Relaxed structures: AgZn2InO4

A uniaxial stress strained AgZn2InO4 along [110]. Positive strain is tensile. Indices refer to the conventional cell of the ordered crystal (I-42m). On the tetragonal axes of the simpler crystal in which Ag and In aren't told apart, [110] is of the type <100>. The atoms and the rest of the lattice relaxed, so that the only stress is the imposed one.

AgZn2InO4 (I-42m), relaxed in PBEsol+U (VASP):
{"group": "I-42m", "cell": {"a": 4.611, "c": 9.749}, "sites": [["Ag", "2a", 0, 0, 0], ["In", "2b", 0, 0, 0.5], ["O", "8i", 0.2293, 0.2293, 0.6478], ["Zn", "4d", 0, 0.5, 0.25]]}

AgZn2InO4 (I-42m), relaxed in BEEF-vdW (VASP):
{"group": "I-42m", "cell": {"a": 4.875, "c": 9.871}, "sites": [["Ag", "2a", 0, 0, 0], ["In", "2b", 0, 0, 0.5], ["O", "8i", 0.2257, 0.2257, 0.6432], ["Zn", "4d", 0, 0.5, 0.25]]}

AgZn2InO4 (I-42m), relaxed in r2SCAN+D4+SOC (our DFT code):
{"group": "I-42m", "cell": {"a": 4.737, "c": 9.72}, "sites": [["Ag", "2a", 0, 0, 0], ["In", "2b", 0, 0, 0.5], ["O", "8i", 0.2266, 0.2266, 0.6436], ["Zn", "4d", 0, 0.5, 0.25]]}

AgZn2InO4 (I-42m), relaxed in r2SCANh (our DFT code):
{"group": "I-42m", "cell": {"a": 4.756, "c": 9.679}, "sites": [["Ag", "2a", 0, 0, 0], ["In", "2b", 0, 0, 0.5], ["O", "8i", 0.2258, 0.2258, 0.6434], ["Zn", "4d", 0, 0.5, 0.25]]}

AgZn2InO4 (I-42m), relaxed in LDA (SIESTA):
{"group": "I-42m", "cell": {"a": 4.671, "c": 9.713}, "sites": [["Ag", "2a", 0, 0, 0], ["In", "2b", 0, 0, 0.5], ["O", "8i", 0.2309, 0.2309, 0.6433], ["Zn", "4d", 0, 0.5, 0.25]]}

AgZn2InO4 (I-42m), -1% uniaxial strain along [110], relaxed in r2SCAN (our DFT code):
{"group": "Fmm2", "cell": {"a": 6.661, "b": 6.722, "c": 9.809}, "sites": [["Ag", "4a", 0, 0, 0.9987], ["In", "4a", 0, 0, 0.4999], ["O", "8c", 0, 0.2261, 0.3572], ["O", "8d", 0.2267, 0, 0.6439], ["Zn", "8b", 0.25, 0.25, 0.2496]]}

AgZn2InO4 (I-42m), -1% uniaxial strain along [110], relaxed in PBEsol (our DFT code):
{"group": "Fmm2", "cell": {"a": 6.618, "b": 6.68, "c": 9.847}, "sites": [["Ag", "4a", 0, 0, 0.9987], ["In", "4a", 0, 0, 0.4999], ["O", "8c", 0, 0.2284, 0.3577], ["O", "8d", 0.2289, 0, 0.6435], ["Zn", "8b", 0.25, 0.25, 0.2496]]}

AgZn2InO4 (I-42m), -1% uniaxial strain along [110], relaxed in r2SCAN+D4+SOC (our DFT code):
{"group": "Fmm2", "cell": {"a": 6.633, "b": 6.693, "c": 9.801}, "sites": [["Ag", "4a", 0, 0, 0.9986], ["In", "4a", 0, 0, 0.4999], ["O", "8c", 0, 0.2263, 0.3572], ["O", "8d", 0.227, 0, 0.6439], ["Zn", "8b", 0.25, 0.25, 0.2496]]}

AgZn2InO4 (I-42m), -1% uniaxial strain along [110], relaxed in HSE06 (our DFT code):
{"group": "Fmm2", "cell": {"a": 6.71, "b": 6.771, "c": 9.758}, "sites": [["Ag", "4a", 0, 0, 0.9986], ["In", "4a", 0, 0, 0.4999], ["O", "8c", 0, 0.225, 0.3581], ["O", "8d", 0.2257, 0, 0.6429], ["Zn", "8b", 0.25, 0.25, 0.2497]]}

AgZn2InO4 (I-42m), -1% uniaxial strain along [110], relaxed in r2SCANh (our DFT code):
{"group": "Fmm2", "cell": {"a": 6.659, "b": 6.719, "c": 9.76}, "sites": [["Ag", "4a", 0, 0, 0.9987], ["In", "4a", 0, 0, 0.4999], ["O", "8c", 0, 0.2256, 0.3574], ["O", "8d", 0.2262, 0, 0.6436], ["Zn", "8b", 0.25, 0.25, 0.2496]]}

AgZn2InO4 (I-42m), -2% uniaxial strain along [110], relaxed in r2SCAN (our DFT code):
{"group": "Fmm2", "cell": {"a": 6.594, "b": 6.716, "c": 9.886}, "sites": [["Ag", "4a", 0, 0, 0.9973], ["In", "4a", 0, 0, 0.4999], ["O", "8c", 0, 0.2258, 0.3579], ["O", "8d", 0.2272, 0, 0.6442], ["Zn", "8b", 0.25, 0.25, 0.2492]]}

AgZn2InO4 (I-42m), -2% uniaxial strain along [110], relaxed in PBEsol (our DFT code):
{"group": "Fmm2", "cell": {"a": 6.551, "b": 6.676, "c": 9.922}, "sites": [["Ag", "4a", 0, 0, 0.9974], ["In", "4a", 0, 0, 0.4998], ["O", "8c", 0, 0.2282, 0.3584], ["O", "8d", 0.2294, 0, 0.6438], ["Zn", "8b", 0.25, 0.25, 0.2492]]}

AgZn2InO4 (I-42m), -2% uniaxial strain along [110], relaxed in r2SCAN+D4+SOC (our DFT code):
{"group": "Fmm2", "cell": {"a": 6.566, "b": 6.687, "c": 9.879}, "sites": [["Ag", "4a", 0, 0, 0.9973], ["In", "4a", 0, 0, 0.4999], ["O", "8c", 0, 0.2261, 0.358], ["O", "8d", 0.2275, 0, 0.6442], ["Zn", "8b", 0.25, 0.25, 0.2492]]}

AgZn2InO4 (I-42m), -2% uniaxial strain along [110], relaxed in HSE06 (our DFT code):
{"group": "Fmm2", "cell": {"a": 6.642, "b": 6.764, "c": 9.833}, "sites": [["Ag", "4a", 0, 0, 0.9975], ["In", "4a", 0, 0, 0.4998], ["O", "8c", 0, 0.2249, 0.3588], ["O", "8d", 0.226, 0, 0.6432], ["Zn", "8b", 0.25, 0.25, 0.2493]]}

AgZn2InO4 (I-42m), -2% uniaxial strain along [110], relaxed in r2SCANh (our DFT code):
{"group": "Fmm2", "cell": {"a": 6.591, "b": 6.713, "c": 9.838}, "sites": [["Ag", "4a", 0, 0, 0.9974], ["In", "4a", 0, 0, 0.4999], ["O", "8c", 0, 0.2254, 0.3582], ["O", "8d", 0.2267, 0, 0.6439], ["Zn", "8b", 0.25, 0.25, 0.2493]]}

AgZn2InO4 (I-42m), -3% uniaxial strain along [110], relaxed in r2SCAN (our DFT code):
{"group": "Fmm2", "cell": {"a": 6.527, "b": 6.712, "c": 9.961}, "sites": [["Ag", "4a", 0, 0, 0.9959], ["In", "4a", 0, 0, 0.4999], ["O", "8c", 0, 0.2256, 0.3587], ["O", "8d", 0.2278, 0, 0.6445], ["Zn", "8b", 0.25, 0.25, 0.2488]]}

AgZn2InO4 (I-42m), -3% uniaxial strain along [110], relaxed in PBEsol (our DFT code):
{"group": "Fmm2", "cell": {"a": 6.485, "b": 6.673, "c": 9.995}, "sites": [["Ag", "4a", 0, 0, 0.9961], ["In", "4a", 0, 0, 0.4997], ["O", "8c", 0, 0.228, 0.3592], ["O", "8d", 0.2299, 0, 0.6442], ["Zn", "8b", 0.25, 0.25, 0.2487]]}

AgZn2InO4 (I-42m), -3% uniaxial strain along [110], relaxed in PBEsol+U (VASP):
{"group": "Fmm2", "cell": {"a": 6.325, "b": 6.503, "c": 9.967}, "sites": [["Ag", "4a", 0, 0, 0.9973], ["In", "4a", 0, 0, 0.4994], ["O", "8c", 0, 0.2291, 0.3543], ["O", "8d", 0.2304, 0, 0.6484], ["Zn", "8b", 0.25, 0.25, 0.2489]]}

AgZn2InO4 (I-42m), -3% uniaxial strain along [110], relaxed in BEEF-vdW (VASP):
{"group": "Fmm2", "cell": {"a": 6.687, "b": 6.877, "c": 10.099}, "sites": [["Ag", "4a", 0, 0, 0.9961], ["In", "4a", 0, 0, 0.4998], ["O", "8c", 0, 0.2251, 0.359], ["O", "8d", 0.2271, 0, 0.6442], ["Zn", "8b", 0.25, 0.25, 0.2489]]}

AgZn2InO4 (I-42m), -3% uniaxial strain along [110], relaxed in r2SCAN+D4+SOC (our DFT code):
{"group": "Fmm2", "cell": {"a": 6.499, "b": 6.682, "c": 9.954}, "sites": [["Ag", "4a", 0, 0, 0.9959], ["In", "4a", 0, 0, 0.4999], ["O", "8c", 0, 0.2259, 0.3588], ["O", "8d", 0.2281, 0, 0.6445], ["Zn", "8b", 0.25, 0.25, 0.2488]]}

AgZn2InO4 (I-42m), -3% uniaxial strain along [110], relaxed in HSE06 (our DFT code):
{"group": "Fmm2", "cell": {"a": 6.574, "b": 6.759, "c": 9.906}, "sites": [["Ag", "4a", 0, 0, 0.9962], ["In", "4a", 0, 0, 0.4997], ["O", "8c", 0, 0.2246, 0.3596], ["O", "8d", 0.2266, 0, 0.6435], ["Zn", "8b", 0.25, 0.25, 0.249]]}

AgZn2InO4 (I-42m), -3% uniaxial strain along [110], relaxed in r2SCANh (our DFT code):
{"group": "Fmm2", "cell": {"a": 6.524, "b": 6.708, "c": 9.912}, "sites": [["Ag", "4a", 0, 0, 0.9961], ["In", "4a", 0, 0, 0.4998], ["O", "8c", 0, 0.2251, 0.359], ["O", "8d", 0.2272, 0, 0.6442], ["Zn", "8b", 0.25, 0.25, 0.2489]]}

AgZn2InO4 (I-42m), -3% uniaxial strain along [110], relaxed in LDA (SIESTA):
{"group": "Fmm2", "cell": {"a": 6.409, "b": 6.583, "c": 9.96}, "sites": [["Ag", "4a", 0, 0, 0.9967], ["In", "4a", 0, 0, 0.4995], ["O", "8c", 0, 0.2304, 0.359], ["O", "8d", 0.232, 0, 0.6441], ["Zn", "8b", 0.25, 0.25, 0.2488]]}

AgZn2InO4 (I-42m), -3% uniaxial strain along [110], other dimensions held, relaxed in r2SCAN (our DFT code):
{"group": "Fmm2", "cell": {"a": 6.527, "b": 6.729, "c": 9.729}, "sites": [["Ag", "4a", 0, 0, 0.9954], ["In", "4a", 0, 0, 0.4998], ["O", "8c", 0, 0.2263, 0.3584], ["O", "8d", 0.2284, 0, 0.6454], ["Zn", "8b", 0.25, 0.25, 0.2485]]}

AgZn2InO4 (I-42m), -3% uniaxial strain along [110], other dimensions held, relaxed in PBEsol (our DFT code):
{"group": "Fmm2", "cell": {"a": 6.485, "b": 6.685, "c": 9.769}, "sites": [["Ag", "4a", 0, 0, 0.9957], ["In", "4a", 0, 0, 0.4996], ["O", "8c", 0, 0.2286, 0.359], ["O", "8d", 0.2305, 0, 0.6449], ["Zn", "8b", 0.25, 0.25, 0.2485]]}

AgZn2InO4 (I-42m), -3% uniaxial strain along [110], other dimensions held, relaxed in r2SCAN+D4+SOC (our DFT code):
{"group": "Fmm2", "cell": {"a": 6.499, "b": 6.7, "c": 9.72}, "sites": [["Ag", "4a", 0, 0, 0.9954], ["In", "4a", 0, 0, 0.4998], ["O", "8c", 0, 0.2265, 0.3585], ["O", "8d", 0.2288, 0, 0.6454], ["Zn", "8b", 0.25, 0.25, 0.2485]]}

AgZn2InO4 (I-42m), -3% uniaxial strain along [110], other dimensions held, relaxed in HSE06 (our DFT code):
{"group": "Fmm2", "cell": {"a": 6.574, "b": 6.778, "c": 9.681}, "sites": [["Ag", "4a", 0, 0, 0.9956], ["In", "4a", 0, 0, 0.4997], ["O", "8c", 0, 0.2253, 0.3593], ["O", "8d", 0.2274, 0, 0.6443], ["Zn", "8b", 0.25, 0.25, 0.2487]]}

AgZn2InO4 (I-42m), -3% uniaxial strain along [110], other dimensions held, relaxed in r2SCANh (our DFT code):
{"group": "Fmm2", "cell": {"a": 6.524, "b": 6.726, "c": 9.679}, "sites": [["Ag", "4a", 0, 0, 0.9955], ["In", "4a", 0, 0, 0.4997], ["O", "8c", 0, 0.2258, 0.3587], ["O", "8d", 0.228, 0, 0.6451], ["Zn", "8b", 0.25, 0.25, 0.2486]]}
